Relaxed crystal structures

Ba3HfNb2O9 (P-3m1), relaxed in r2SCAN:
{"group": "P-3m1", "cell": {"a": 5.839, "c": 7.147}, "sites": [["Ba", "1a", 0, 0, 0], ["Ba", "2d", "1/3", "2/3", 0.6656], ["Hf", "1b", 0, 0, 0.5], ["Nb", "2d", "1/3", "2/3", 0.1621], ["O", "3e", 0.5, 0, 0], ["O", "6i", 0.1684, 0.8316, 0.3305]]}

Sr3HfNb2O9 (P-3m1), no spin, relaxed in r2SCAN:
{"group": "P-3m1", "cell": {"a": 5.75, "c": 7.03}, "sites": [["Sr", "1a", 0, 0, 0], ["Sr", "2d", "1/3", "2/3", 0.6648], ["Hf", "1b", 0, 0, 0.5], ["Nb", "2d", "1/3", "2/3", 0.162], ["O", "3e", 0.5, 0, 0], ["O", "6i", 0.1685, 0.8315, 0.33]]}

Sr3HfNb2O9 (C2/c), relaxed in r2SCAN:
{"group": "C2/c", "cell": {"a": 9.9, "b": 5.767, "c": 14, "beta": 89.78}, "sites": [["Sr", "4e", 0, 0.0041, 0.25], ["Sr", "8f", 0.3333, -0.0055, 0.0825], ["Hf", "4a", 0, 0, 0], ["Nb", "8f", 0.6669, 0.0002, 0.1693], ["O", "8f", 0.1069, 0.7479, 0.0733], ["O", "8f", 0.0607, 0.2514, 0.0963], ["O", "8f", 0.8318, 0.9356, 0.0845], ["O", "8f", 0.7313, 0.7498, 0.2598], ["O", "4e", 0, 0.5551, 0.25]]}

Sr2HfNbO6 (P21/c), relaxed in r2SCAN:
{"group": "P2_1/n", "cell": {"a": 5.748, "b": 5.727, "c": 8.132, "beta": 90.23}, "sites": [["Sr", "4e", 0.497, 0.0257, 0.2512], ["Nb", "2a", 0, 0, 0], ["Hf", "2d", 0, 0, 0.5], ["O", "4e", 0.5573, 0.4936, 0.2523], ["O", "4e", 0.216, 0.2804, 0.0309], ["O", "4e", 0.28, 0.7861, 0.0275]]}

Sr2ZrNbO6 (P21/c), relaxed in PBEsol:
{"group": "P2_1/n", "cell": {"a": 5.714, "b": 5.732, "c": 8.109, "beta": 90.03}, "sites": [["Sr", "4e", 0.4968, 0.0265, 0.2501], ["Nb", "2a", 0, 0, 0], ["Zr", "2d", 0, 0, 0.5], ["O", "4e", 0.5573, 0.4888, 0.2546], ["O", "4e", 0.2108, 0.2794, 0.0299], ["O", "4e", 0.2795, 0.7885, 0.0293]]}

Sr2ZrNbO6 (P21/c), relaxed in r2SCAN:
{"group": "P2_1/n", "cell": {"a": 5.75, "b": 5.758, "c": 8.15, "beta": 90.03}, "sites": [["Sr", "4e", 0.4973, 0.0237, 0.2502], ["Nb", "2a", 0, 0, 0], ["Zr", "2d", 0, 0, 0.5], ["O", "4e", 0.5556, 0.4901, 0.2546], ["O", "4e", 0.2127, 0.2778, 0.0288], ["O", "4e", 0.2778, 0.7867, 0.0283]]}
